Relaxed point defects in Ba7Al10 (R-3m)

Each is one defect in a periodic cell, named by the atoms that it adds and removes. Nearby atoms may have rearranged, and its site needn't be the most stable one. Unless it was free, the lattice is the bulk crystal's, which may come from another functional.

One interstitial N atom (Al30Ba21N, net moment 2.8 μB), relaxed in r2SCAN with the lattice free:
52
Lattice="9.1345 1.7369 16.2857 -18.269 -7.0397 -16.2756 36.538 3.4738 32.5714" pbc="T T T"
Ba -9.184 -5.266 -6.879
Ba -6.081 -3.524 -1.864
Al -2.999 -1.771 -1.628
Ba -2.936 -5.217 0.032
Al 0 -3.556 1.71
Al -4.498 -4.532 3.67
Al -1.617 -4.505 3.669
Al 1.643 -4.487 3.671
Al 0.047 -1.683 3.664
Ba 3.053 -1.808 5.566
Al 0.006 -3.564 5.671
Al 6.101 -3.564 5.671
Ba 6.093 -0.019 6.816
Ba 6.156 -3.53 9.406
Al 6.124 -0.042 10.45
Ba 3.053 -1.821 10.658
Ba 9.173 -1.752 10.727
Al 12.188 -0.043 11.094
Al 6.17 -1.771 12.578
Al 7.58 0.921 12.574
Al 10.283 1.127 12.608
Al 14.092 1.127 12.608
Al 12.188 -2.312 12.822
Al 12.188 0.121 14.206
Ba 9.31 -1.755 14.454
Ba 15.066 -1.755 14.454
N 12.188 -1.689 14.604
Ba 18.177 -3.48 16.317
Ba 12.188 -0.107 17.877
Al 15.241 -1.819 17.996
Ba 18.279 -0.052 18.14
Al 15.194 0.054 19.95
Al 16.859 -2.769 19.954
Al 19.739 -2.795 19.955
Al 13.598 -2.75 19.956
Al 21.322 0.033 19.962
Ba 18.274 -0.055 21.852
Ba 24.371 -0.055 21.852
Al 21.322 -1.822 21.991
Ba 21.322 1.686 23.174
Ba 21.322 -1.786 25.847
Al 27.387 1.695 26.735
Ba 24.337 -0.015 27.013
Al 28.858 2.52 28.839
Al 32.056 2.52 28.839
Al 27.34 -0.034 28.863
Al 25.93 2.658 28.86
Al 27.375 1.703 30.943
Ba 30.457 3.386 32.597
Al 30.457 -0.12 34.26
Ba 33.5 1.685 34.426
Ba 36.552 3.455 39.387
